Relaxed structures from a DFT study of these cases, among others:
- HfCl4 adsorbed on a full inhibitor layer of 3-hexyne (bound by hexyne + H* → C6H11*; 2.8 per nm²) on Cu2O(100) with 5.6 bridging OH per nm² (a model of copper's native oxide)
- the reaction HfCl4 → HfCl3* + Cl* at a full inhibitor layer of 3-hexyne (bound by hexyne + H* → C6H11*; 2.8 per nm²) on Cu2O(100) with 5.6 bridging OH per nm² (a model of copper's native oxide)
- the reaction O-H* + HfCl4 → O-HfCl3* + HCl at a full inhibitor layer of 3-hexyne (bound by hexyne + H* → C6H11*; 2.8 per nm²) on Cu2O(100) with 5.6 bridging OH per nm² (a model of copper's native oxide)
- the reaction HfCl4 → HfCl4* (between the inhibitors) at a full inhibitor layer of 3-hexyne (bound by hexyne + H* → C6H11*; 2.8 per nm²) on Cu2O(100) with 5.6 bridging OH per nm² (a model of copper's native oxide)
- the reaction O-[C6H11]* + HfCl4 → O-HfCl3* + [C6H11]Cl at a full inhibitor layer of 3-hexyne (bound by hexyne + H* → C6H11*; 2.8 per nm²) on Cu2O(100) with 5.6 bridging OH per nm² (a model of copper's native oxide)
- HfCl4 adsorbed on a full inhibitor layer of 3-hexyne (bound by hexyne + H* → C6H11*; 2.8 per nm²), less one molecule per cell, on Cu2O(100) with 5.6 bridging OH per nm² (a model of copper's native oxide)
- the reaction HfCl4 → HfCl3* + Cl* at a full inhibitor layer of 3-hexyne (bound by hexyne + H* → C6H11*; 2.8 per nm²), less one molecule per cell, on Cu2O(100) with 5.6 bridging OH per nm² (a model of copper's native oxide)
- the reaction O-H* + HfCl4 → O-HfCl3* + HCl at a full inhibitor layer of 3-hexyne (bound by hexyne + H* → C6H11*; 2.8 per nm²), less one molecule per cell, on Cu2O(100) with 5.6 bridging OH per nm² (a model of copper's native oxide)

They can include metastable forms and reference structures, such as a clean host or a free molecule. Learned potentials proposed many of the starting structures, and made any amorphous part.

A slab (C24Cl4Cu64H56HfO40), relaxed in r2SCAN+rVV10 with the first 56 atoms held:
189
Lattice="11.9648 0 0 0 11.9648 0 0 0 30" pbc="T T F"
H 2.984 0.804 6.008
H 8.967 0.816 6.012
H 5.975 3.802 6.002
H 11.955 3.81 6.005
H 2.991 6.791 6.003
H 8.97 6.787 6
H 5.982 9.79 6.003
H 11.963 9.783 6.015
O 5.976 2.989 6.521
O 11.957 2.994 6.521
O 2.989 5.976 6.522
O 8.971 5.975 6.521
O 5.98 8.975 6.521
O 11.962 8.967 6.53
O 2.984 11.954 6.526
O 8.966 11.963 6.525
Cu 1.565 0.014 7.71
Cu 4.402 0.014 7.711
Cu 7.549 0.019 7.712
Cu 10.384 0.017 7.71
Cu 1.411 3.013 7.706
Cu 4.558 3.011 7.706
Cu 7.394 3.013 7.707
Cu 10.54 3.014 7.707
Cu 1.57 6.001 7.707
Cu 4.406 5.999 7.709
Cu 7.552 5.999 7.706
Cu 10.388 6.001 7.708
Cu 1.416 8.988 7.714
Cu 4.563 8.997 7.707
Cu 7.397 8.995 7.708
Cu 10.542 8.988 7.713
O 5.975 0.001 8.656
O 2.984 2.989 8.651
O 8.967 2.991 8.653
O 5.98 5.982 8.652
O 11.962 5.983 8.652
O 2.992 8.972 8.655
O 8.968 8.971 8.656
O 11.957 11.963 8.655
Cu 2.983 1.487 9.713
Cu 5.978 1.505 9.71
Cu 8.969 1.488 9.714
Cu 11.959 1.503 9.708
Cu 2.985 4.491 9.708
Cu 5.98 4.481 9.716
Cu 8.97 4.493 9.71
Cu 11.96 4.482 9.714
Cu 2.989 7.469 9.715
Cu 5.978 7.486 9.708
Cu 8.969 7.469 9.718
Cu 11.961 7.485 9.71
Cu 2.986 10.476 9.71
Cu 5.977 10.463 9.717
Cu 8.969 10.476 9.71
Cu 11.958 10.46 9.715
O 2.815 0.001 10.781
O 0.14 2.992 10.796
O 5.905 2.989 10.778
O 2.896 5.985 10.79
O 9.112 5.977 10.783
O 0.044 8.969 10.789
O 5.921 8.967 10.799
O 9.005 11.956 10.784
Cu 7.475 2.94 11.744
Cu 7.412 11.885 11.725
Cu 10.554 2.928 11.772
Cu 4.444 6.023 11.769
Cu 7.561 5.955 11.763
Cu 7.488 8.925 11.802
Cu 4.306 11.939 11.836
Cu 10.454 0.096 11.924
Cu 4.428 3.011 11.879
Cu 10.536 5.846 11.947
Cu 10.519 8.933 11.856
Cu 1.467 9.101 11.941
Cu 4.421 9.089 11.901
Cu 1.431 0.12 11.994
Cu 1.567 3.039 11.973
Cu 1.492 5.936 11.975
O 9.015 2.839 12.747
O 6.001 5.963 12.729
O 5.873 11.813 12.749
O 9.008 8.874 12.878
O 2.933 9.339 13.013
O 11.9 0.248 13.053
O 3.044 3.1 13.091
O 0.026 5.784 13.079
Cu 3.097 1.284 13.711
Cu 8.572 1.283 13.672
Cu 5.895 1.449 13.663
Cu 6.002 4.378 13.663
Cu 8.877 4.407 13.69
Cu 6.133 7.51 13.704
Cu 11.954 7.507 13.741
Cu 3.081 7.684 13.796
Cu 6.023 10.267 13.75
Cu 8.691 10.441 13.784
Cu 3.324 4.738 13.898
Cu 8.856 7.327 13.868
Cu 11.802 10.572 13.86
Cu 0.508 1.758 14.031
Cu 2.889 10.92 14.061
Cu 0.497 4.393 14.18
O 5.861 2.913 14.787
O 11.789 9.01 14.841
O 8.045 11.844 14.799
O 8.788 5.797 14.911
O 3.474 6.27 14.948
O 6.267 8.875 14.935
H 6.618 2.941 15.392
Cl 10.358 1.778 15.544
O 1.007 3.091 15.457
H 5.53 8.68 15.546
H 5.357 0.096 15.609
H 3.209 1.264 15.634
H 1.962 3.226 15.564
H 8.522 11.914 15.637
C 3.213 0.15 15.688
H 8.583 3.548 15.92
H 10.934 6.714 15.881
H 1.445 7.381 15.951
C 11.125 8.828 16.034
H 3.731 3.666 16.078
H 5.679 5.094 16.058
C 4.127 6.536 16.111
H 3.452 8.487 16.141
H 4.666 10.551 16.116
H 10.477 10.801 16.099
C 8.312 5.567 16.18
C 4.562 11.633 16.231
O 0.968 0.46 16.385
C 2.026 11.708 16.391
H 8.68 7.596 16.549
C 8.194 4.299 16.608
H 7.006 7.18 16.569
C 11.337 7.452 16.591
H 1.327 9.762 16.576
C 10.457 9.837 16.614
C 4.857 5.393 16.72
C 4.08 7.765 16.66
C 0.849 7.161 16.838
C 7.986 6.83 16.914
C 3.973 4.193 17.01
H 1.002 6.112 17.086
H 7.732 9.82 17.065
H 6.61 2.069 17.154
H 2.943 9.987 17.229
C 1.958 10.434 17.168
Hf 0.089 2.145 17.319
H 8.312 1.716 17.488
H 3.053 4.485 17.517
H 10.772 7.32 17.513
H 4.493 3.47 17.639
H 5.317 5.738 17.646
H 8.323 11.399 17.617
C 4.801 0.062 17.686
H 1.235 7.76 17.662
H 4.695 1.138 17.817
C 7.438 2.265 17.841
C 8.313 10.328 17.84
C 7.749 3.753 17.936
Cl 11.334 4.323 17.894
C 9.743 9.791 17.926
C 4.673 8.157 17.988
H 4.793 9.245 18.02
H 5.807 11.739 17.995
H 5.686 7.763 18.085
H 6.864 4.271 18.31
H 9.736 8.773 18.313
C 8.04 6.773 18.436
H 4.086 11.551 18.358
H 0.377 11.079 18.502
Cl 2.063 2.172 18.641
C 1.343 10.586 18.556
H 8.534 3.894 18.688
H 10.281 10.392 18.664
H 7.16 1.855 18.813
H 8.988 6.358 18.783
H 7.933 7.777 18.848
H 7.797 10.218 18.797
Cl 10.649 1.091 18.905
H 7.244 6.167 18.864
H 1.19 9.602 18.998
H 3.728 6.626 19.209
C 3.854 7.71 19.202
H 2.859 8.153 19.195
H 1.985 11.168 19.218
H 4.346 8.004 20.132

A slab (C24Cl4Cu64H56HfO40), relaxed in r2SCAN+rVV10 with the first 56 atoms held:
189
Lattice="11.9648 0 0 0 11.9648 0 0 0 30" pbc="T T F"
H 2.984 0.804 6.008
H 8.967 0.816 6.012
H 5.975 3.802 6.002
H 11.955 3.81 6.005
H 2.991 6.791 6.003
H 8.97 6.787 6
H 5.982 9.79 6.003
H 11.963 9.783 6.015
O 5.976 2.989 6.521
O 11.957 2.994 6.521
O 2.989 5.976 6.522
O 8.971 5.975 6.521
O 5.98 8.975 6.521
O 11.962 8.967 6.53
O 2.984 11.954 6.526
O 8.966 11.963 6.525
Cu 1.565 0.014 7.71
Cu 4.402 0.014 7.711
Cu 7.549 0.019 7.712
Cu 10.384 0.017 7.71
Cu 1.411 3.013 7.706
Cu 4.558 3.011 7.706
Cu 7.394 3.013 7.707
Cu 10.54 3.014 7.707
Cu 1.57 6.001 7.707
Cu 4.406 5.999 7.709
Cu 7.552 5.999 7.706
Cu 10.388 6.001 7.708
Cu 1.416 8.988 7.714
Cu 4.563 8.997 7.707
Cu 7.397 8.995 7.708
Cu 10.542 8.988 7.713
O 5.975 0.001 8.656
O 2.984 2.989 8.651
O 8.967 2.991 8.653
O 5.98 5.982 8.652
O 11.962 5.983 8.652
O 2.992 8.972 8.655
O 8.968 8.971 8.656
O 11.957 11.963 8.655
Cu 2.983 1.487 9.713
Cu 5.978 1.505 9.71
Cu 8.969 1.488 9.714
Cu 11.959 1.503 9.708
Cu 2.985 4.491 9.708
Cu 5.98 4.481 9.716
Cu 8.97 4.493 9.71
Cu 11.96 4.482 9.714
Cu 2.989 7.469 9.715
Cu 5.978 7.486 9.708
Cu 8.969 7.469 9.718
Cu 11.961 7.485 9.71
Cu 2.986 10.476 9.71
Cu 5.977 10.463 9.717
Cu 8.969 10.476 9.71
Cu 11.958 10.46 9.715
O 2.831 0 10.778
O 0.136 2.992 10.795
O 5.924 2.989 10.783
O 2.925 5.985 10.792
O 9.06 5.977 10.78
O 0.077 8.971 10.792
O 5.905 8.966 10.8
O 8.985 11.957 10.779
Cu 7.4 11.892 11.725
Cu 7.482 2.937 11.773
Cu 10.569 2.936 11.803
Cu 7.529 5.933 11.787
Cu 4.444 6.004 11.816
Cu 7.477 8.915 11.792
Cu 10.537 8.941 11.84
Cu 4.315 11.931 11.84
Cu 10.438 0.079 11.907
Cu 4.45 3.016 11.889
Cu 1.585 3.053 11.945
Cu 10.503 5.883 11.912
Cu 1.495 5.973 11.941
Cu 4.419 9.052 11.926
Cu 1.445 0.105 11.986
Cu 1.493 9.061 11.965
O 9.026 2.845 12.775
O 5.993 5.912 12.785
O 9.012 8.864 12.843
O 5.875 11.818 12.761
O 11.892 0.214 13.017
O 0.008 5.87 13.015
O 3.049 3.105 13.081
O 2.948 9.254 13.066
Cu 3.107 1.291 13.717
Cu 8.583 1.284 13.689
Cu 5.905 1.457 13.677
Cu 5.99 4.346 13.744
Cu 8.897 4.416 13.714
Cu 6.137 7.472 13.728
Cu 6.041 10.254 13.735
Cu 11.918 7.533 13.788
Cu 8.697 10.429 13.752
Cu 0.455 1.748 13.942
Cu 8.869 7.334 13.861
Cu 3.145 7.624 13.897
Cu 11.819 10.555 13.854
Cu 3.318 4.705 13.971
Cu 2.907 10.91 14.003
Cu 0.428 4.431 14.06
O 8.06 11.822 14.785
O 5.81 2.88 14.85
O 8.813 5.818 14.919
O 6.308 8.862 14.922
O 11.812 9.027 14.885
O 3.446 6.201 15.069
O 0.957 3.099 15.28
H 1.921 3.212 15.339
H 5.403 0.082 15.546
H 6.534 2.886 15.493
C 3.261 0.165 15.627
H 3.284 1.282 15.615
Cl 10.327 1.716 15.647
H 5.594 8.677 15.558
H 8.541 11.864 15.622
H 8.59 3.582 15.915
H 11.008 6.781 16.033
H 1.511 7.474 16.045
H 4.688 10.529 16.004
C 11.176 8.895 16.099
H 10.509 10.859 16.072
C 8.366 5.599 16.204
H 3.644 8.415 16.172
C 4.603 11.608 16.155
C 4.104 6.41 16.252
C 2.075 11.733 16.336
O 1.03 0.504 16.359
H 4.143 4.314 16.408
H 8.781 7.625 16.544
H 1.351 9.794 16.54
C 8.249 4.332 16.631
H 5.705 5.056 16.603
H 7.1 7.236 16.616
C 10.51 9.926 16.639
C 11.412 7.548 16.71
C 4.196 7.664 16.74
C 4.648 5.162 16.885
C 8.085 6.875 16.936
C 0.931 7.274 16.947
H 7.809 9.861 17.126
C 2.001 10.463 17.11
H 7.743 1.737 17.219
Hf 0.184 2.236 17.225
H 1.095 6.231 17.214
H 2.979 9.995 17.158
H 6.188 2.562 17.428
H 10.859 7.448 17.642
H 8.341 11.486 17.605
C 4.863 11.947 17.62
Cl 11.37 4.41 17.722
H 5.424 9.08 17.748
H 4.721 1.046 17.8
H 1.329 7.893 17.751
C 7.185 2.43 17.856
C 8.375 10.425 17.874
H 5.886 11.684 17.892
C 7.911 3.764 17.977
C 4.923 8.128 17.971
C 9.825 9.947 17.967
Cl 2.375 2.574 18.106
H 5.731 7.437 18.196
H 4.188 11.412 18.289
C 4.491 5.031 18.398
H 9.867 8.96 18.427
H 0.412 11.095 18.426
H 8.838 3.607 18.543
C 8.179 6.846 18.457
C 1.403 10.661 18.5
H 7.295 4.439 18.567
H 10.351 10.623 18.649
H 4.77 4.024 18.708
H 3.455 5.189 18.698
H 7.061 1.953 18.83
H 9.113 6.389 18.79
H 8.127 7.862 18.847
H 7.869 10.335 18.839
H 7.364 6.293 18.92
H 5.116 5.73 18.951
H 1.31 9.703 19.011
Cl 11.024 1.278 19.069
H 3.367 9.141 19.122
H 2.017 11.324 19.113
C 4.077 8.324 19.233
H 3.512 7.423 19.474
H 4.719 8.564 20.084

A slab (C24Cu64H56O40), relaxed in r2SCAN+rVV10 with the first 56 atoms held:
184
Lattice="11.9648 0 0 0 11.9648 0 0 0 27.5" pbc="T T F"
H 2.984 0.804 6.008
H 8.967 0.816 6.012
H 5.975 3.802 6.002
H 11.955 3.81 6.005
H 2.991 6.791 6.003
H 8.97 6.787 6
H 5.982 9.79 6.003
H 11.963 9.783 6.015
O 5.976 2.989 6.521
O 11.957 2.994 6.521
O 2.989 5.976 6.522
O 8.971 5.975 6.521
O 5.98 8.975 6.521
O 11.962 8.967 6.53
O 2.984 11.954 6.526
O 8.966 11.963 6.525
Cu 1.565 0.014 7.71
Cu 4.402 0.014 7.711
Cu 7.549 0.019 7.711
Cu 10.384 0.017 7.71
Cu 1.411 3.013 7.706
Cu 4.558 3.011 7.706
Cu 7.394 3.013 7.707
Cu 10.54 3.014 7.707
Cu 1.57 6.001 7.706
Cu 4.406 5.999 7.708
Cu 7.552 5.999 7.706
Cu 10.388 6.001 7.708
Cu 1.416 8.988 7.714
Cu 4.563 8.997 7.706
Cu 7.397 8.995 7.708
Cu 10.542 8.988 7.713
O 5.975 0.001 8.656
O 2.984 2.989 8.651
O 8.967 2.991 8.653
O 5.98 5.982 8.652
O 11.962 5.983 8.652
O 2.992 8.972 8.655
O 8.968 8.971 8.656
O 11.957 11.963 8.655
Cu 2.983 1.487 9.713
Cu 5.978 1.505 9.71
Cu 8.969 1.488 9.714
Cu 11.959 1.503 9.708
Cu 2.985 4.491 9.708
Cu 5.98 4.481 9.716
Cu 8.97 4.493 9.71
Cu 11.96 4.482 9.714
Cu 2.989 7.469 9.715
Cu 5.978 7.486 9.708
Cu 8.969 7.469 9.718
Cu 11.961 7.485 9.71
Cu 2.986 10.476 9.71
Cu 5.977 10.463 9.717
Cu 8.969 10.476 9.71
Cu 11.958 10.46 9.715
O 0.08 2.991 10.772
O 5.926 2.993 10.778
O 2.917 5.981 10.785
O 9.006 5.979 10.796
O 0.059 8.966 10.806
O 5.956 8.968 10.802
O 2.957 11.963 10.806
O 8.962 11.957 10.777
Cu 4.469 0 11.843
Cu 10.524 2.945 11.785
Cu 7.463 2.972 11.782
Cu 4.409 5.999 11.842
Cu 7.479 5.961 11.829
Cu 7.489 8.922 11.842
Cu 7.442 11.948 11.802
Cu 10.451 11.887 11.84
Cu 4.476 2.938 11.902
Cu 1.543 2.998 11.877
Cu 1.472 5.96 11.916
Cu 10.483 5.962 11.898
Cu 10.554 8.893 11.92
Cu 4.476 9.041 11.917
Cu 1.464 11.955 11.875
Cu 1.503 9.058 11.959
O 8.998 2.916 12.784
O 5.937 5.979 12.842
O 5.97 0.034 12.889
O 9.002 8.825 12.915
O 11.925 11.861 12.922
O 3.004 2.959 12.991
O 11.96 5.943 12.999
O 3.001 9.173 13.031
Cu 9.01 4.527 13.675
Cu 8.891 1.357 13.757
Cu 11.663 1.483 13.838
Cu 6.197 1.632 13.788
Cu 6.012 4.405 13.785
Cu 6.039 7.528 13.82
Cu 6.104 10.371 13.773
Cu 8.873 10.42 13.818
Cu 11.764 4.331 13.878
Cu 3.054 4.574 13.86
Cu 8.782 7.305 13.931
Cu 2.972 7.539 13.87
Cu 0.097 7.554 13.903
Cu 11.941 10.317 13.914
Cu 2.324 1.608 14.03
Cu 3.569 10.495 14.238
O 8.626 11.897 14.904
H 4.288 0.769 14.975
O 11.47 2.901 15.028
O 6.141 3.023 15.003
O 8.839 5.812 15.026
O 2.998 6.047 14.984
O 6.143 8.952 14.988
O 0.166 8.941 15.157
O 1.799 0.467 15.399
H 6.992 8.946 15.449
H 6.975 3.177 15.483
C 4.099 11.842 15.593
H 9.243 11.896 15.644
H 0.201 2.826 15.694
H 0.661 6.247 15.899
H 9.395 3.585 16.027
H 10.852 6.201 16.05
H 6.18 11.557 15.968
C 2.741 11.744 15.977
H 2.013 3.82 16.111
H 6.571 6.578 16.117
H 10.838 10.877 16.119
H 4.521 4.246 16.167
C 8.28 5.332 16.176
C 3.516 6.108 16.252
H 3.414 8.181 16.284
C 11.506 8.939 16.37
C 5.245 11.548 16.541
C 8.635 4.107 16.613
C 11.786 6.379 16.587
H 8.643 8.008 16.641
C 3.824 4.765 16.839
C 7.334 6.271 16.847
C 10.823 10.017 16.794
H 1.614 10.138 16.773
C 3.689 7.293 16.857
C 2.587 3.887 17.043
H 5.169 10.539 16.958
C 2.294 10.908 17.144
H 5.41 1.632 17.216
C 11.817 7.756 17.242
H 2.876 2.872 17.325
H 11.878 5.603 17.35
C 8.039 7.505 17.406
H 8.226 10.825 17.402
C 5.344 0.631 17.65
H 7.836 2.42 17.639
H 6.806 5.751 17.647
H 0.86 7.918 17.645
H 3.154 10.405 17.588
H 0.665 0.233 17.749
H 9.315 0.21 17.754
H 1.931 4.297 17.813
H 4.34 4.89 17.792
H 7.318 8.223 17.802
C 8.217 3.422 17.876
H 11.141 7.776 18.098
C 10.185 10.217 18.136
C 9 11.179 18.088
H 8.718 7.221 18.214
C 4.227 7.528 18.234
H 4.882 8.407 18.206
C 1.562 11.755 18.185
H 6.229 0.469 18.27
H 4.467 0.602 18.301
H 10.224 2.76 18.37
H 7.392 3.949 18.363
H 4.862 6.695 18.547
H 9.849 9.262 18.545
H 2.192 0.6 18.559
C 9.388 3.273 18.852
H 10.917 10.609 18.855
H 2.52 8.61 19.045
H 1.264 11.138 19.034
H 8.549 11.303 19.074
H 9.747 4.252 19.175
C 3.149 7.753 19.297
H 2.498 6.878 19.375
H 9.101 2.699 19.735
H 3.593 7.94 20.278

A slab (C24Cu64H56O40), relaxed in r2SCAN+rVV10 with the first 56 atoms held:
184
Lattice="11.9648 0 0 0 11.9648 0 0 0 27.5" pbc="T T F"
H 2.984 0.804 6.008
H 8.967 0.816 6.012
H 5.975 3.802 6.002
H 11.955 3.81 6.005
H 2.991 6.791 6.003
H 8.97 6.787 6
H 5.982 9.79 6.003
H 11.963 9.783 6.015
O 5.976 2.989 6.521
O 11.957 2.994 6.521
O 2.989 5.976 6.522
O 8.971 5.975 6.521
O 5.98 8.975 6.521
O 11.962 8.967 6.53
O 2.984 11.954 6.526
O 8.966 11.963 6.525
Cu 1.565 0.014 7.71
Cu 4.402 0.014 7.711
Cu 7.549 0.019 7.711
Cu 10.384 0.017 7.71
Cu 1.411 3.013 7.706
Cu 4.558 3.011 7.706
Cu 7.394 3.013 7.707
Cu 10.54 3.014 7.707
Cu 1.57 6.001 7.706
Cu 4.406 5.999 7.708
Cu 7.552 5.999 7.706
Cu 10.388 6.001 7.708
Cu 1.416 8.988 7.714
Cu 4.563 8.997 7.706
Cu 7.397 8.995 7.708
Cu 10.542 8.988 7.713
O 5.975 0.001 8.656
O 2.984 2.989 8.651
O 8.967 2.991 8.653
O 5.98 5.982 8.652
O 11.962 5.983 8.652
O 2.992 8.972 8.655
O 8.968 8.971 8.656
O 11.957 11.963 8.655
Cu 2.983 1.487 9.713
Cu 5.978 1.505 9.71
Cu 8.969 1.488 9.714
Cu 11.959 1.503 9.708
Cu 2.985 4.491 9.708
Cu 5.98 4.481 9.716
Cu 8.97 4.493 9.71
Cu 11.96 4.482 9.714
Cu 2.989 7.469 9.715
Cu 5.978 7.486 9.708
Cu 8.969 7.469 9.718
Cu 11.961 7.485 9.71
Cu 2.986 10.476 9.71
Cu 5.977 10.463 9.717
Cu 8.969 10.476 9.71
Cu 11.958 10.46 9.715
O 2.976 0.001 10.81
O 0.098 2.991 10.77
O 5.911 2.991 10.776
O 2.922 5.982 10.784
O 9.019 5.979 10.794
O 0.018 8.967 10.808
O 5.971 8.967 10.802
O 8.954 11.958 10.779
Cu 10.535 2.949 11.772
Cu 7.454 2.972 11.763
Cu 4.418 5.994 11.832
Cu 7.496 5.95 11.829
Cu 7.445 11.928 11.826
Cu 10.453 11.883 11.831
Cu 1.555 3.016 11.883
Cu 4.471 2.951 11.908
Cu 1.483 5.983 11.92
Cu 10.495 5.977 11.899
Cu 7.488 8.905 11.862
Cu 10.519 8.887 11.937
Cu 4.478 9.043 11.895
Cu 1.476 9.068 11.94
Cu 1.479 11.953 11.875
Cu 4.481 11.951 11.86
O 8.995 2.938 12.749
O 5.946 5.946 12.83
O 5.973 11.95 12.926
O 11.931 11.852 12.909
O 3.011 3.005 13.009
O 0.007 5.977 13
O 8.98 8.8 12.956
O 2.989 9.195 12.987
Cu 8.934 1.386 13.733
Cu 9.047 4.536 13.66
Cu 11.691 1.487 13.806
Cu 6.221 1.593 13.803
Cu 6.028 4.375 13.778
Cu 6.072 7.49 13.81
Cu 6.11 10.319 13.809
Cu 8.921 10.413 13.835
Cu 11.8 4.361 13.871
Cu 3.067 4.624 13.874
Cu 0.081 7.574 13.924
Cu 2.967 7.578 13.852
Cu 11.908 10.32 13.922
Cu 2.342 1.64 14.034
Cu 8.795 7.282 13.982
Cu 3.547 10.478 14.237
O 8.924 11.927 14.902
H 4.284 0.706 15.016
O 11.523 2.913 14.991
O 6.171 2.996 15.003
O 3.041 6.109 14.994
O 6.273 8.886 15
O 8.89 5.772 15.057
O 0.155 8.958 15.173
O 1.786 0.525 15.409
H 7.012 3.17 15.466
H 8.146 11.935 15.473
H 5.525 8.846 15.614
C 4.046 11.787 15.63
H 0.243 2.824 15.666
H 0.659 6.248 15.91
H 9.453 3.503 15.963
C 2.679 11.77 16.008
H 2.104 3.884 16.134
H 10.572 10.774 16.067
H 6.094 11.392 16.07
H 4.611 4.342 16.164
C 8.326 5.238 16.18
C 3.577 6.191 16.245
H 10.862 6.197 16.151
H 6.614 6.477 16.163
H 3.378 8.26 16.303
C 11.472 8.928 16.385
C 8.688 3.997 16.565
C 11.819 6.388 16.639
C 5.15 11.482 16.622
H 8.609 7.923 16.726
C 3.914 4.857 16.839
C 3.738 7.383 16.85
C 10.692 9.95 16.77
H 1.518 10.181 16.77
C 7.371 6.141 16.885
C 2.687 3.968 17.058
H 5.008 10.508 17.102
H 5.413 1.585 17.194
C 2.171 10.961 17.168
H 2.991 2.96 17.348
C 11.874 7.78 17.264
H 8.009 10.355 17.267
H 11.956 5.625 17.409
H 7.822 2.293 17.514
C 8.072 7.355 17.489
H 0.94 7.965 17.592
H 8.84 11.884 17.606
H 0.496 0.274 17.651
C 5.284 0.613 17.678
H 6.845 5.582 17.66
H 3.004 10.468 17.673
C 8.273 3.254 17.796
H 2.033 4.377 17.831
H 4.435 4.995 17.788
H 7.35 8.027 17.956
C 8.677 10.865 17.968
C 10.006 10.121 18.091
C 1.372 11.82 18.147
H 10.242 2.421 18.158
H 8.792 7.037 18.248
C 4.276 7.611 18.231
H 11.255 7.804 18.162
H 4.868 8.535 18.238
H 6.143 0.436 18.331
H 4.388 0.664 18.302
H 7.502 3.795 18.351
H 1.972 0.68 18.539
H 4.977 6.818 18.502
H 9.832 9.154 18.569
C 9.469 2.964 18.707
H 10.649 10.684 18.781
H 8.171 10.931 18.934
H 1.034 11.215 18.99
H 9.912 3.893 19.072
H 2.518 8.547 19.112
H 2.6 6.804 19.349
C 3.199 7.718 19.313
H 9.177 2.358 19.568
H 3.643 7.878 20.299
